Relaxed structures from a DFT study of the reaction CHC* → CH* + C* on Ru(0001) precovered with 3.9 N per nm²

They can include metastable forms and reference structures, such as a clean host or a free molecule. Learned potentials proposed many of the starting structures, and made any amorphous part.

A slab (N4Ru64), relaxed in rev-vdW-DF2 with the first 32 atoms held:
68
Lattice="10.8425 0 0 -5.4212 9.3898 0 0 0 22.5" pbc="T T F"
Ru 0 1.565 6
Ru 2.711 1.565 6
Ru 5.421 1.565 6
Ru 8.132 1.565 6
Ru -1.355 3.912 6
Ru 1.355 3.912 6
Ru 4.066 3.912 6
Ru 6.777 3.912 6
Ru -2.711 6.26 6
Ru 0 6.26 6
Ru 2.711 6.26 6
Ru 5.421 6.26 6
Ru -4.066 8.607 6
Ru -1.355 8.607 6
Ru 1.355 8.607 6
Ru 4.066 8.607 6
Ru 1.355 0.783 8.138
Ru 4.066 0.783 8.138
Ru 6.777 0.783 8.138
Ru 9.487 0.783 8.138
Ru 0 3.13 8.138
Ru 2.711 3.13 8.138
Ru 5.421 3.13 8.138
Ru 8.132 3.13 8.138
Ru -1.355 5.477 8.138
Ru 1.355 5.477 8.138
Ru 4.066 5.477 8.138
Ru 6.777 5.477 8.138
Ru -2.711 7.825 8.138
Ru 0 7.825 8.138
Ru 2.711 7.825 8.138
Ru 5.421 7.825 8.138
Ru -2.7 6.239 10.246
Ru -0.001 6.24 10.247
Ru 0 1.552 10.259
Ru 2.723 1.551 10.274
Ru 5.42 1.556 10.274
Ru 8.145 1.555 10.255
Ru -1.356 3.925 10.335
Ru 1.359 3.918 10.28
Ru 4.07 3.918 10.264
Ru 6.773 3.918 10.276
Ru 2.707 6.249 10.278
Ru 5.437 6.249 10.277
Ru -4.07 8.614 10.287
Ru -1.352 8.603 10.274
Ru 1.358 8.614 10.287
Ru 4.069 8.63 10.302
Ru 2.766 3.153 12.322
Ru 5.368 3.152 12.322
Ru 4.069 5.491 12.331
Ru 2.761 7.801 12.321
Ru 5.368 7.797 12.326
Ru 6.69 0.748 12.39
Ru 1.446 0.75 12.39
Ru 4.073 0.753 12.355
Ru 0.036 3.164 12.396
Ru 8.09 3.162 12.398
Ru 1.45 5.422 12.399
Ru 6.689 5.421 12.4
Ru -2.736 7.893 12.386
Ru 0.029 7.891 12.388
Ru 9.487 0.738 12.473
Ru -1.354 5.46 12.488
N 0.116 1.585 13.45
N 8.02 1.586 13.453
N -2.837 6.303 13.451
N 0.139 6.298 13.452
